Relaxed point defects in TiMoC2 (R-3m)

Each is one defect in a periodic cell, named by the atoms that it adds and removes. Nearby atoms may have rearranged, and its site needn't be the most stable one. Unless it was free, the lattice is the bulk crystal's, which may come from another functional.

P in place of one C atom (C49Mo25PTi25), relaxed in r2SCAN:
100
Lattice="-7.6303 -4.4054 5.0415 0 8.8107 5.0415 -7.6303 4.4054 -5.0415" pbc="T T T"
Ti -7.63 4.405 -4.929
Mo -9.39 3.39 -2.554
Mo -5.871 3.39 -2.554
Mo -7.63 6.437 -2.554
P -7.63 4.405 -1.344
C -12.221 1.755 -1.237
C -9.165 1.752 -1.225
C -6.096 1.752 -1.225
C -3.04 1.755 -1.237
C -10.695 4.403 -1.225
C -4.565 4.403 -1.225
C -9.161 7.061 -1.225
C -6.1 7.061 -1.225
C -7.63 9.706 -1.237
Ti -10.69 2.639 0.023
Ti -4.571 2.639 0.023
Ti -7.63 7.938 0.023
Ti -7.63 2.539 0.11
Ti -9.247 5.339 0.11
Ti -6.014 5.339 0.11
C -7.63 0.842 1.246
C -10.717 6.187 1.246
C -4.544 6.187 1.246
C -13.727 0.885 1.267
C -10.686 0.877 1.254
C -4.575 0.877 1.254
C -1.534 0.885 1.267
C -12.214 3.523 1.254
C -9.166 3.518 1.257
C -6.094 3.518 1.257
C -3.047 3.523 1.254
C -7.63 6.179 1.257
C -9.158 8.816 1.254
C -6.102 8.816 1.254
C -7.63 11.445 1.267
Mo -10.71 -0.908 2.508
Mo -7.63 -0.857 2.497
Mo -4.551 -0.908 2.508
Mo -12.241 1.743 2.495
Mo -3.019 1.743 2.495
Mo -9.117 1.76 2.541
Mo -6.144 1.76 2.541
Mo -13.772 4.395 2.508
Mo -10.665 4.441 2.541
Mo -7.63 4.405 2.511
Mo -4.596 4.441 2.541
Mo -1.489 4.395 2.508
Mo -12.188 7.036 2.497
Mo -9.178 7.016 2.541
Mo -6.082 7.016 2.541
Mo -3.073 7.036 2.497
Mo -10.692 9.729 2.508
Mo -7.63 9.73 2.495
Mo -4.569 9.729 2.508
C -7.63 -2.654 3.799
C -9.16 0.003 3.786
C -6.101 0.003 3.786
C -10.676 2.647 3.784
C -7.63 2.643 3.811
C -4.585 2.647 3.784
C -12.208 5.282 3.786
C -9.156 5.286 3.811
C -6.104 5.286 3.811
C -3.053 5.282 3.786
C -13.744 7.935 3.799
C -10.678 7.931 3.786
C -7.63 7.922 3.784
C -4.583 7.931 3.786
C -1.516 7.935 3.799
Ti -9.152 -1.75 5.004
Ti -6.108 -1.75 5.004
Ti -10.674 0.879 5.039
Ti -4.586 0.879 5.039
Ti -12.206 3.532 5.039
Ti -9.142 3.533 5.025
Ti -6.118 3.533 5.025
Ti -3.054 3.532 5.039
Ti -13.722 6.165 5.004
Ti -7.63 6.151 5.025
Ti -1.539 6.165 5.004
Ti -12.2 8.801 5.004
Ti -9.162 8.805 5.039
Ti -6.098 8.805 5.039
Ti -3.06 8.801 5.004
Ti -7.63 0.893 5.069
Ti -10.672 6.162 5.069
Ti -4.588 6.162 5.069
C -7.63 -0.823 6.191
C -12.158 7.02 6.191
C -3.102 7.02 6.191
C -9.158 1.776 6.287
C -6.103 1.776 6.287
C -10.671 4.397 6.287
C -7.63 4.405 6.281
C -4.59 4.397 6.287
C -9.144 7.043 6.287
C -6.117 7.043 6.287
Mo -7.63 2.683 7.574
Mo -9.122 5.267 7.574
Mo -6.138 5.267 7.574
